Relaxed structures from a DFT study of interstitial Cl in amorphous In2O3

They can include metastable forms and reference structures, such as a clean host or a free molecule. Learned potentials proposed many of the starting structures, and made any amorphous part.

A periodic cell (72 In and 108 O atoms), relaxed in r2SCAN:
180
Lattice="13.4625 0 0 0 13.4625 0 0 0 13.4625" pbc="T T T"
O 11.876 6.729 0.215
In 5.126 3.169 0.278
O 12.451 9.59 0.288
O 7.314 7.264 0.449
O 9.591 4.831 0.498
O 1.19 7.505 0.514
In 5.03 10.39 0.589
In 7.061 13.303 0.616
In 12.672 0.148 0.821
O 0.837 4.643 0.813
In 5.333 6.8 0.752
O 2.81 10.622 0.841
O 5.437 1.108 0.875
O 11.268 1.789 0.923
O 8.328 1.529 1.08
In 8.603 10.34 1.244
O 6.996 3.954 1.261
In 10.935 8.226 1.288
O 0.351 11.836 1.254
In 2.744 8.514 1.525
O 2.995 0.167 1.553
O 3.442 6.46 1.582
O 0.265 2.02 1.741
O 3.486 3.3 1.714
In 8.17 5.835 1.723
In 13.305 6.25 1.681
O 5.788 11.963 1.829
O 8.49 12.3 1.849
In 9.945 0.365 1.854
In 12.724 10.293 2.325
O 4.699 9.188 2.402
In 2.122 11.885 2.428
O 9.705 7.092 2.608
O 10.518 10.03 2.561
In 2.114 1.89 2.674
In 11.884 2.713 2.685
In 4.777 0.25 2.782
In 8.021 2.748 2.8
O 6.267 6.329 2.816
O 12.693 8.131 2.754
O 11.615 12.921 2.789
In 3.055 4.936 2.921
O 7.735 9.614 3.023
O 12.109 4.775 3.269
O 1.199 6.08 3.263
O 1.895 9.398 3.306
O 9.905 1.987 3.436
O 1.335 0.034 3.631
O 8.485 4.741 3.594
In 6.132 8.268 3.662
In 6.995 11.593 3.71
O 6.446 0.145 3.935
O 3.59 11.914 3.909
O 6.384 2.877 3.997
O 3.642 1.395 4.241
O 1.91 3.51 4.178
In 9.37 8.469 4.184
In 10.321 5.422 4.287
In 0.724 7.923 4.286
O 12.904 11.084 4.296
In 10.633 11.474 4.29
O 12.529 1.998 4.528
In 6.431 4.914 4.485
O 4.273 4.902 4.644
In 3.751 9.891 4.555
In 12.98 13.387 4.555
In 0.318 4.71 4.723
O 8.721 12.171 4.705
O 4.417 7.914 4.892
O 7.57 7.733 5.121
O 5.82 10.459 5.132
In 2.742 13.277 5.345
O 10.648 7.106 5.378
In 6.551 1.483 5.535
O 10.142 9.847 5.502
In 10.697 1.833 5.606
O 11.183 13.027 5.687
In 3.302 3.021 5.771
O 1.409 6.426 5.751
O 10.347 3.983 5.915
In 3.546 6.43 6.002
O 13.3 8.617 6.018
O 8.63 1.571 6.184
O 2.464 10.041 6.209
In 0.449 10.638 6.221
O 0.887 12.715 6.285
O 6.851 4.32 6.479
O 13.102 4.304 6.567
O 4.934 2.127 6.748
In 8.629 12.806 6.658
In 11.299 8.715 6.786
In 7.156 8.757 6.842
O 1.896 1.783 6.879
O 6.591 13.253 6.914
O 3.852 12.741 7.071
In 8.673 3.69 7.239
In 5.647 11.37 7.164
O 3.706 4.687 7.255
O 11.902 1.461 7.379
In 11.432 5.125 7.524
O 7.731 10.691 7.451
In 0.738 7.222 7.639
O 5.191 9.403 7.75
O 12.393 10.697 7.705
In 0.09 2.646 7.808
O 3.017 7.373 7.799
In 11.761 12.852 7.805
O 12.104 7.074 8.043
In 5.464 3.786 8.075
O 9.506 5.467 8.124
In 3.042 9.499 8.198
In 1.887 13.412 8.232
O 9.78 12.438 8.294
In 5.13 0.537 8.376
O 7.184 7.462 8.407
O 10.048 8.896 8.491
O 1.06 5.428 8.819
O 1.075 8.91 8.816
O 9.175 2.585 8.896
O 13.46 12.764 9.038
O 6.17 2.076 9.134
O 12.178 3.87 9.118
In 9.095 10.602 9.13
O 2.239 11.361 9.051
In 3.041 5.707 9.152
O 6.828 4.674 9.462
O 5.613 12.116 9.485
O 3.419 0.581 9.621
O 0.97 1.845 9.625
In 8.358 6.154 9.708
In 5.835 8.387 9.683
In 0.173 10.583 9.693
O 4.064 4.032 9.922
In 11.202 7.835 9.857
In 7.652 2.789 10.312
In 10.715 2.882 10.343
O 4.362 6.864 10.3
O 4.144 9.647 10.271
O 7.469 9.722 10.438
O 11.334 0.868 10.548
In 0.044 4.851 10.536
In 3.72 11.839 10.465
In 2.801 2.446 10.6
In 13.315 0.351 10.83
O 12.224 9.307 10.887
O 9.341 4.513 11.046
O 9.841 11.385 10.956
In 5.577 5.208 11.118
O 12.347 6.517 11.061
O 6.846 6.987 11.128
O 9.617 7.27 11.144
In 6.73 11.451 11.319
O 1.767 6.636 11.461
In 3.125 8.255 11.458
O 13.112 11.748 11.562
O 9.093 1.941 11.681
O 1.527 3.845 11.724
O 1.44 9.489 11.702
In 9.808 13.405 11.668
O 12.075 3.847 11.94
O 2.377 12.648 11.889
O 6.592 3.482 12.063
In 8.031 8.373 12.203
O 7.753 13 12.166
In 10.71 5.568 12.286
In 13.44 7.995 12.275
In 11.31 10.7 12.303
O 3.826 2.107 12.354
O 4.946 11.92 12.409
O 0.305 1.003 12.711
In 1.254 11.183 12.855
O 4.519 5.194 12.969
In 3.78 0.21 13.076
In 2.357 5.471 13.108
In 0.1 3.003 13.206
In 8.452 3.291 13.161
O 7.02 10.138 13.221
O 4.262 8.437 13.251
O 9.699 9.249 13.317
O 10.884 12.623 13.383

A periodic cell (72 In and 108 O atoms), relaxed in r2SCAN:
180
Lattice="13.4625 0 0 0 13.4625 0 0 0 13.4625" pbc="T T T"
O 11.904 6.784 0.128
In 5.129 3.192 0.291
O 7.363 7.193 0.446
O 9.622 4.776 0.468
O 1.209 7.499 0.479
O 12.414 9.784 0.473
In 6.975 13.258 0.54
In 12.722 0.267 0.701
O 0.842 4.687 0.681
In 5.035 10.398 0.682
O 11.234 1.823 0.834
O 5.434 1.148 0.944
In 5.377 6.798 0.855
O 2.825 10.609 0.885
O 8.289 1.493 1.005
O 7 3.951 1.244
In 8.574 10.373 1.177
O 0.403 11.982 1.204
In 11.063 8.27 1.318
O 2.975 0.189 1.606
O 3.446 6.436 1.588
In 2.733 8.491 1.574
O 0.28 2.066 1.652
O 3.465 3.324 1.708
In 8.197 5.766 1.708
In 13.276 6.195 1.657
In 9.936 0.34 1.756
O 5.784 11.962 1.913
O 8.452 12.304 1.863
In 12.26 10.925 2.251
O 4.642 9.192 2.509
In 2.081 11.897 2.459
In 11.865 2.682 2.614
O 9.774 6.988 2.616
O 10.337 9.946 2.606
O 11.728 12.992 2.582
In 2.092 1.896 2.686
In 4.774 0.237 2.84
In 7.958 2.676 2.768
O 12.57 7.864 2.781
O 6.272 6.391 2.871
O 7.566 9.604 2.906
In 3.065 4.935 2.954
O 12.115 4.714 3.182
O 1.225 6.068 3.222
O 1.863 9.416 3.292
O 9.856 1.917 3.361
O 8.486 4.692 3.571
O 1.255 0.036 3.67
In 7.04 11.615 3.704
In 9.128 8.526 3.828
O 6.533 0.188 3.925
In 6.036 8.3 3.872
O 3.557 11.99 3.921
O 6.321 2.915 3.955
O 1.873 3.513 4.171
In 10.342 5.402 4.208
In 0.647 7.945 4.183
O 3.623 1.397 4.262
O 12.658 11.1 4.316
O 12.463 1.971 4.469
In 6.429 4.94 4.484
In 3.681 9.942 4.482
In 12.857 13.364 4.535
In 0.287 4.772 4.684
O 4.25 4.921 4.696
O 4.293 7.962 4.998
O 5.771 10.445 5.04
O 8.7 11.833 4.955
O 7.638 7.624 5.102
In 10.652 11.149 5.133
In 2.626 13.309 5.382
In 6.428 1.537 5.512
In 10.615 1.859 5.525
O 11.205 6.564 5.641
O 9.827 9.243 5.605
O 1.381 6.466 5.719
O 11.005 13.166 5.657
In 3.254 3.052 5.767
O 10.256 3.918 5.857
O 13.262 8.627 5.922
O 8.502 1.603 6.134
In 3.487 6.449 6.077
O 2.366 10.208 6.08
In 0.317 10.629 6.343
O 0.734 12.712 6.33
O 6.79 4.313 6.475
O 13.135 4.25 6.515
In 11.361 8.439 6.741
In 8.547 12.995 6.679
O 1.869 1.755 6.813
O 4.866 2.145 6.76
In 8.141 8.518 6.944
O 6.473 13.15 6.851
O 11.763 10.818 7.011
In 5.804 11.155 7.076
O 3.686 12.758 7.127
In 8.626 3.741 7.224
O 3.654 4.758 7.329
In 11.429 5.154 7.339
O 11.827 1.476 7.357
O 7.77 10.502 7.527
In 0.717 7.254 7.59
In 0.06 2.588 7.704
In 11.657 12.923 7.83
O 2.843 7.502 7.879
O 4.96 9.543 8.004
In 2.908 9.646 7.995
In 5.4 3.801 8.096
O 9.509 5.517 8.063
O 12.16 7.062 8.164
In 5.088 0.454 8.346
O 0.731 9.342 8.32
O 9.661 12.524 8.315
In 1.865 13.378 8.268
O 7.264 7.425 8.395
O 10.003 8.818 8.423
O 9.098 2.576 8.845
O 1.057 5.502 8.81
O 12.124 3.834 8.998
O 13.38 12.514 9.007
O 6.073 2.046 9.114
In 9.148 10.633 9.153
O 2.338 11.301 9.238
In 3 5.823 9.293
O 0.949 1.7 9.511
O 6.832 4.638 9.45
In 5.958 8.491 9.61
O 5.696 12.189 9.574
O 3.409 0.58 9.663
In 8.394 6.089 9.729
In 11.221 7.837 9.893
O 4.053 4.107 9.964
In 0.39 10.555 9.977
In 10.669 2.858 10.25
O 4.466 7.003 10.225
In 7.579 2.719 10.28
O 11.309 0.827 10.428
In 13.428 4.756 10.396
O 7.653 9.699 10.466
In 2.814 2.446 10.577
In 3.847 11.889 10.553
In 13.271 0.297 10.75
O 10.118 11.385 10.835
O 4.693 9.859 10.865
O 9.369 4.489 11.019
O 12.428 6.473 11.022
O 12.33 9.242 10.962
In 5.62 5.246 11.117
O 6.914 6.969 11.106
O 9.677 7.23 11.153
O 1.997 6.729 11.415
In 6.645 11.301 11.368
In 3.382 8.361 11.527
O 9.057 1.883 11.606
O 1.519 3.876 11.585
O 1.546 9.499 11.623
In 9.812 13.36 11.614
O 13.181 11.753 11.657
O 12.058 3.801 11.854
O 2.467 12.598 11.958
O 6.599 3.465 12.051
In 0.119 7.862 12.192
In 8.077 8.32 12.221
O 7.878 12.756 12.208
In 10.745 5.541 12.277
In 11.35 10.675 12.337
O 3.79 2.161 12.379
O 0.342 1.061 12.568
O 5.115 12.128 12.658
In 1.322 11.159 12.931
O 4.571 5.237 12.967
In 3.765 0.279 13.147
In 0.142 3.045 13.105
In 8.472 3.244 13.122
In 2.425 5.52 13.101
O 6.98 10.048 13.243
O 9.731 9.252 13.312
O 4.298 8.425 13.406
O 10.901 12.63 13.357

A periodic cell (1 Cl, 72 In and 108 O atoms, charge -1), relaxed in r2SCAN:
181
Lattice="13.4625 0 0 0 13.4625 0 0 0 13.4625" pbc="T T T"
O 11.879 6.825 0.157
In 5.119 3.199 0.288
O 7.327 7.117 0.368
O 9.635 4.809 0.516
O 1.165 7.541 0.534
O 12.41 9.774 0.457
In 12.764 0.277 0.739
O 0.792 4.712 0.706
In 5.027 10.345 0.658
In 7.078 13.39 0.658
In 5.342 6.821 0.821
O 11.282 1.843 0.881
O 2.807 10.599 0.892
O 5.427 1.147 0.963
O 8.374 1.567 1.033
In 8.549 10.577 1.01
O 7.003 3.959 1.245
O 0.41 11.971 1.213
In 11.018 8.319 1.323
O 2.991 0.141 1.566
O 3.421 6.451 1.567
In 2.712 8.507 1.58
O 0.316 2.079 1.67
O 3.47 3.364 1.715
In 8.183 5.807 1.721
In 13.253 6.239 1.692
In 9.993 0.383 1.85
O 5.816 11.973 1.808
O 8.495 12.382 2.035
In 12.267 10.932 2.256
O 4.653 9.148 2.421
In 2.082 11.866 2.476
O 9.754 7.041 2.63
O 10.337 10.016 2.558
O 11.78 13.015 2.626
In 2.138 1.896 2.651
In 11.92 2.713 2.655
In 4.761 0.18 2.828
In 8.007 2.745 2.783
O 12.547 7.918 2.81
O 7.564 9.668 2.796
O 6.271 6.411 2.851
In 3.053 4.972 2.959
O 12.12 4.75 3.213
O 1.22 6.119 3.242
O 1.892 9.457 3.336
O 9.894 1.97 3.402
O 8.496 4.741 3.582
O 1.28 0.034 3.663
In 7.085 11.625 3.696
In 6.044 8.35 3.818
In 9.112 8.646 3.773
O 6.523 0.183 3.9
O 3.572 11.978 3.932
O 6.365 2.933 3.969
O 3.624 1.407 4.214
O 1.862 3.543 4.154
In 10.34 5.452 4.235
In 0.637 7.995 4.202
O 12.688 11.093 4.325
O 12.495 1.972 4.501
In 6.425 4.966 4.478
In 3.687 9.955 4.582
In 12.894 13.36 4.562
In 0.295 4.818 4.715
O 4.251 4.947 4.686
O 4.272 7.946 4.888
O 5.796 10.449 5.008
O 8.743 11.823 4.964
O 7.643 7.702 5.053
In 10.703 11.157 5.161
In 2.642 13.34 5.375
In 6.441 1.527 5.501
In 10.645 1.88 5.556
O 9.862 9.243 5.585
In 3.235 3.07 5.733
O 1.386 6.487 5.739
O 11.257 6.565 5.668
O 11.037 13.178 5.683
O 10.255 3.938 5.88
O 13.291 8.651 5.968
O 8.523 1.605 6.14
In 3.498 6.497 6.064
O 2.434 10.171 6.222
O 0.763 12.714 6.333
O 13.135 4.252 6.531
O 6.834 4.384 6.465
In 0.393 10.626 6.454
O 4.84 2.169 6.68
In 8.549 12.985 6.677
O 1.856 1.789 6.809
In 11.373 8.45 6.753
O 6.474 13.143 6.793
In 8.121 8.561 6.909
O 11.803 10.819 7.04
In 5.818 11.153 7.128
O 3.693 12.819 7.107
In 8.63 3.712 7.258
O 3.68 4.774 7.291
O 11.83 1.502 7.394
In 11.442 5.155 7.372
O 7.821 10.548 7.491
In 0.741 7.278 7.622
In 0.07 2.61 7.742
O 5.067 9.356 7.744
In 11.648 12.942 7.849
O 2.872 7.473 7.896
In 5.437 3.804 8.025
O 9.532 5.492 8.111
O 12.172 7.078 8.186
In 3.032 9.614 8.181
In 5.125 0.463 8.329
O 9.658 12.546 8.325
In 1.884 13.401 8.268
O 7.306 7.429 8.372
O 9.999 8.845 8.426
O 0.79 9.32 8.392
O 6.338 2.046 8.757
O 1.054 5.489 8.811
O 9.148 2.603 8.904
O 12.157 3.851 9.049
O 13.343 12.526 9.015
In 3.025 5.704 9.201
In 9.134 10.654 9.158
O 2.273 11.398 9.186
O 6.829 4.626 9.449
O 5.634 12.009 9.372
O 0.98 1.669 9.521
In 5.897 8.434 9.532
O 3.476 0.602 9.653
In 8.375 6.082 9.733
O 4.079 3.99 9.911
In 11.189 7.847 9.895
In 0.369 10.572 9.99
O 4.414 6.863 10.231
In 7.554 2.668 10.279
In 10.69 2.875 10.307
O 4.19 9.647 10.29
In 13.444 4.824 10.446
O 7.546 9.768 10.437
O 11.327 0.849 10.507
In 3.826 11.853 10.504
In 2.807 2.41 10.621
In 13.289 0.293 10.769
O 10.09 11.433 10.844
O 6.862 7.02 11.045
O 12.276 9.27 10.953
O 9.345 4.484 11.101
In 5.601 5.241 11.105
O 12.374 6.504 11.052
O 9.634 7.241 11.152
Cl 6.259 0.635 11.438
In 6.752 11.419 11.435
O 1.841 6.689 11.467
In 3.244 8.255 11.475
O 1.511 3.87 11.603
O 9.069 1.864 11.658
O 1.472 9.506 11.657
O 13.174 11.765 11.67
In 9.859 13.377 11.73
O 12.053 3.84 11.888
O 2.439 12.655 11.913
O 6.602 3.548 12.043
In 8.033 8.328 12.206
In 10.733 5.572 12.307
In 0.036 7.915 12.266
In 11.339 10.688 12.337
O 3.685 2.169 12.478
O 4.921 11.778 12.463
O 0.336 1.079 12.584
O 8.197 12.31 12.716
In 1.345 11.195 12.924
O 4.533 5.227 12.957
In 3.841 0.223 13.101
In 0.127 3.055 13.125
In 8.474 3.321 13.096
In 2.396 5.496 13.119
O 6.927 9.946 13.204
O 4.248 8.409 13.297
O 9.704 9.292 13.286
O 10.975 12.628 13.423

A periodic cell (1 Cl, 72 In and 108 O atoms, charge -1), relaxed in HSE06:
181
Lattice="13.4625 0 0 0 13.4625 0 0 0 13.4625" pbc="T T T"
O 11.87 6.825 0.17
In 5.143 3.175 0.272
O 7.296 7.09 0.378
O 9.604 4.821 0.492
O 12.339 9.814 0.492
O 1.073 7.688 0.616
In 12.768 0.29 0.711
O 0.787 4.743 0.652
In 5.027 10.333 0.691
In 5.321 6.825 0.835
In 7.109 13.38 0.766
O 5.441 1.117 0.938
O 11.296 1.85 0.9
O 2.81 10.605 0.906
O 8.388 1.572 1.05
In 8.579 10.556 1.094
O 7.007 3.947 1.228
O 0.411 11.981 1.178
In 11.021 8.313 1.344
O 3.006 0.151 1.536
O 3.389 6.438 1.52
O 0.329 2.101 1.642
In 2.706 8.512 1.586
O 3.457 3.386 1.662
In 8.178 5.809 1.722
In 13.285 6.264 1.673
O 5.82 11.955 1.833
In 10.002 0.406 1.865
O 8.53 12.379 2.1
In 12.225 10.977 2.233
O 4.661 9.109 2.415
In 2.069 11.898 2.441
In 2.148 1.908 2.609
O 9.729 7.049 2.639
O 10.318 10 2.579
O 11.788 13.041 2.597
In 11.944 2.705 2.664
In 4.738 0.146 2.825
In 8.04 2.779 2.77
In 3.047 4.975 2.935
O 6.265 6.406 2.871
O 12.504 7.848 2.85
O 7.562 9.675 2.859
O 12.122 4.725 3.245
O 1.219 6.103 3.243
O 9.9 1.984 3.402
O 1.906 9.409 3.365
O 1.253 0.048 3.623
O 8.508 4.755 3.573
In 6.034 8.348 3.838
In 9.108 8.63 3.805
In 7.081 11.622 3.752
O 6.498 0.172 3.875
O 3.52 11.975 3.917
O 6.413 2.93 3.968
O 1.87 3.546 4.127
O 3.599 1.406 4.164
In 10.353 5.447 4.235
In 0.614 7.983 4.195
O 12.642 11.098 4.283
O 12.485 1.947 4.497
In 6.418 4.949 4.473
In 12.878 13.343 4.539
In 3.665 9.964 4.597
In 0.309 4.804 4.713
O 4.242 4.953 4.655
O 4.276 7.965 4.908
O 5.758 10.477 5.033
O 8.728 11.81 5.021
O 7.627 7.74 5.083
In 10.69 11.152 5.165
In 2.576 13.374 5.334
In 6.463 1.507 5.473
In 10.643 1.876 5.55
O 9.864 9.241 5.605
In 3.234 3.063 5.703
O 1.372 6.487 5.738
O 11.186 6.576 5.696
O 11.031 13.174 5.654
O 10.255 3.929 5.885
In 3.479 6.502 6.035
O 13.291 8.653 5.964
O 8.528 1.595 6.144
O 2.444 10.189 6.248
O 0.714 12.71 6.299
O 13.129 4.272 6.53
O 6.857 4.412 6.46
In 0.409 10.617 6.464
O 4.866 2.203 6.616
In 8.54 12.997 6.71
O 1.825 1.839 6.767
In 11.38 8.459 6.764
O 6.47 13.141 6.752
In 8.13 8.565 6.93
O 11.825 10.818 7.007
O 3.588 12.927 7.057
In 5.839 11.129 7.16
In 8.64 3.72 7.256
O 3.713 4.794 7.263
O 11.822 1.486 7.381
In 11.438 5.17 7.369
O 7.823 10.528 7.538
In 0.743 7.288 7.624
In 0.047 2.604 7.714
O 5.08 9.321 7.762
In 11.677 12.919 7.784
O 2.869 7.474 7.869
In 5.454 3.811 7.995
O 9.543 5.464 8.14
O 12.175 7.087 8.189
In 3.051 9.606 8.187
In 5.07 0.476 8.255
O 9.698 12.514 8.299
In 1.871 13.408 8.27
O 7.357 7.457 8.419
O 0.796 9.324 8.395
O 10.044 8.88 8.461
O 6.273 2.047 8.754
O 9.113 2.609 8.909
O 1.077 5.551 8.864
O 12.159 3.852 9.045
O 13.335 12.526 9.006
In 3.062 5.706 9.148
In 9.139 10.66 9.185
O 2.282 11.393 9.185
O 5.496 12.02 9.16
O 0.961 1.66 9.489
O 6.828 4.62 9.45
In 5.904 8.428 9.548
O 3.459 0.63 9.629
In 8.385 6.067 9.75
O 4.072 4.001 9.891
In 11.211 7.857 9.915
In 0.398 10.574 9.995
O 4.407 6.854 10.239
In 7.515 2.623 10.261
In 10.667 2.893 10.293
O 4.187 9.624 10.29
In 13.44 4.823 10.44
O 7.53 9.795 10.482
In 3.871 11.83 10.472
O 11.309 0.891 10.56
In 2.825 2.405 10.598
In 13.258 0.309 10.742
O 10.037 11.452 10.893
O 12.288 9.278 10.978
O 9.373 4.489 11.109
In 5.605 5.229 11.09
O 12.399 6.514 11.062
O 6.868 7.013 11.057
O 9.645 7.236 11.151
Cl 6.318 0.48 11.329
In 3.255 8.251 11.496
O 1.522 3.849 11.585
O 1.856 6.708 11.589
In 6.842 11.355 11.626
O 9.032 1.864 11.656
O 1.483 9.511 11.659
O 13.199 11.775 11.653
In 9.854 13.403 11.767
O 12.064 3.857 11.881
O 2.514 12.624 11.908
O 6.599 3.506 12.018
In 8.046 8.292 12.242
In 10.748 5.578 12.314
In 0.064 7.909 12.277
In 11.348 10.707 12.334
O 3.745 2.142 12.435
O 4.951 11.725 12.459
O 0.321 1.092 12.555
O 8.236 12.325 12.837
In 1.376 11.207 12.907
O 4.57 5.203 12.951
In 3.888 0.207 13.078
In 0.116 3.061 13.109
In 8.466 3.331 13.073
In 2.451 5.38 13.083
O 4.256 8.417 13.307
O 9.683 9.275 13.319
O 6.956 9.917 13.292
O 11.003 12.647 13.41

A periodic cell (72 In and 108 O atoms), relaxed in HSE06:
180
Lattice="13.4625 0 0 0 13.4625 0 0 0 13.4625" pbc="T T T"
O 11.882 6.774 0.14
In 5.127 3.189 0.296
O 9.582 4.78 0.44
O 7.333 7.169 0.446
O 1.176 7.532 0.495
O 12.368 9.806 0.483
O 0.842 4.701 0.639
In 6.975 13.248 0.56
In 12.714 0.28 0.678
In 5.039 10.396 0.719
O 11.231 1.819 0.853
In 5.36 6.8 0.874
O 2.812 10.606 0.904
O 5.449 1.15 0.965
O 8.288 1.495 1.013
O 6.99 3.946 1.247
In 8.571 10.364 1.186
O 0.398 11.992 1.174
In 11.061 8.267 1.322
O 2.996 0.207 1.596
O 0.286 2.079 1.631
In 13.282 6.193 1.633
O 3.429 6.427 1.586
In 2.723 8.487 1.568
O 3.464 3.325 1.712
In 8.192 5.77 1.706
In 9.932 0.351 1.757
O 5.796 11.959 1.95
O 8.467 12.3 1.861
In 12.226 10.96 2.225
In 2.075 11.944 2.417
O 4.648 9.171 2.515
In 11.872 2.667 2.617
O 9.755 6.993 2.624
O 10.334 9.938 2.606
O 11.727 13.007 2.558
In 2.091 1.896 2.673
In 7.98 2.698 2.756
O 12.552 7.809 2.782
In 4.775 0.228 2.85
O 6.266 6.386 2.894
O 7.574 9.604 2.918
In 3.049 4.925 2.951
O 12.099 4.682 3.206
O 1.198 6.014 3.22
O 1.877 9.315 3.314
O 9.85 1.915 3.361
O 1.244 0.044 3.644
O 8.489 4.699 3.56
In 7.051 11.606 3.711
In 9.133 8.531 3.835
In 6.043 8.296 3.889
O 3.513 11.961 3.902
O 6.481 0.141 3.991
O 6.363 2.886 3.966
O 1.876 3.495 4.173
In 10.341 5.396 4.207
In 0.623 7.893 4.173
O 3.599 1.37 4.255
O 12.64 11.105 4.279
O 12.448 1.952 4.462
In 6.413 4.905 4.471
In 3.661 9.916 4.456
In 12.854 13.358 4.512
In 0.283 4.731 4.684
O 4.239 4.91 4.68
O 4.32 7.969 5.03
O 5.755 10.442 5.016
O 8.691 11.81 4.985
O 7.651 7.67 5.118
In 10.653 11.145 5.13
In 2.609 13.275 5.361
In 6.442 1.52 5.527
In 10.608 1.851 5.521
O 9.86 9.237 5.602
O 11.008 13.159 5.626
O 1.375 6.448 5.715
O 11.161 6.562 5.655
In 3.247 3.017 5.761
O 10.244 3.905 5.862
O 13.276 8.62 5.908
O 8.501 1.57 6.145
In 3.478 6.443 6.051
O 2.382 10.241 6.072
In 0.332 10.624 6.298
O 0.715 12.711 6.288
O 6.805 4.324 6.468
O 13.115 4.254 6.516
O 4.88 2.156 6.737
In 11.385 8.441 6.736
In 8.548 12.987 6.693
O 1.836 1.794 6.822
O 6.473 13.104 6.904
In 8.192 8.492 6.963
O 11.798 10.814 6.971
In 5.865 11.098 7.02
O 3.632 12.835 7.132
In 8.63 3.762 7.228
O 11.819 1.455 7.346
O 3.685 4.778 7.321
In 11.42 5.167 7.336
O 7.787 10.457 7.549
In 0.73 7.261 7.586
In 0.028 2.588 7.702
O 2.853 7.516 7.845
In 11.684 12.895 7.769
In 2.907 9.658 7.974
In 5.412 3.801 8.079
O 9.509 5.523 8.07
O 4.954 9.609 8.053
O 12.172 7.07 8.159
O 0.746 9.348 8.309
O 9.7 12.476 8.276
In 1.859 13.43 8.262
In 5.083 0.436 8.366
O 7.287 7.451 8.424
O 10.039 8.834 8.429
O 1.079 5.556 8.845
O 9.081 2.608 8.851
O 12.123 3.844 9
O 13.38 12.529 8.989
O 6.074 2.048 9.082
In 3.037 5.831 9.246
In 9.155 10.625 9.174
O 2.342 11.301 9.229
O 0.93 1.696 9.5
O 6.822 4.645 9.454
In 5.969 8.509 9.622
O 3.397 0.611 9.66
In 8.395 6.087 9.739
O 5.69 12.251 9.682
In 11.238 7.838 9.899
O 4.054 4.12 9.959
In 0.408 10.562 9.961
O 4.462 7.021 10.219
In 7.555 2.722 10.272
In 10.652 2.88 10.251
In 13.429 4.767 10.388
O 11.286 0.87 10.481
O 7.647 9.719 10.492
In 3.838 11.868 10.538
In 2.826 2.456 10.581
In 13.237 0.311 10.725
O 10.118 11.399 10.843
O 4.698 9.864 10.888
O 9.391 4.504 11.01
O 12.446 6.485 11.029
O 12.348 9.245 10.959
In 5.615 5.257 11.116
O 6.914 6.972 11.109
O 9.681 7.235 11.139
In 6.64 11.307 11.412
O 2.012 6.752 11.463
In 3.396 8.367 11.54
O 9.012 1.89 11.601
O 1.517 3.867 11.56
O 1.56 9.51 11.623
O 13.207 11.757 11.63
In 9.801 13.373 11.633
O 12.067 3.822 11.852
O 6.591 3.478 12.045
O 2.528 12.575 11.981
In 0.149 7.863 12.175
In 8.072 8.311 12.235
O 7.893 12.742 12.246
In 10.747 5.544 12.279
In 11.366 10.69 12.321
O 3.805 2.152 12.381
O 0.314 1.068 12.543
O 5.158 12.129 12.742
In 1.339 11.17 12.917
O 4.572 5.238 12.969
In 3.808 0.277 13.148
In 0.151 3.05 13.079
In 8.446 3.242 13.117
In 2.439 5.518 13.097
O 9.709 9.236 13.327
O 6.974 10.032 13.271
O 10.917 12.639 13.34
O 4.288 8.427 13.424
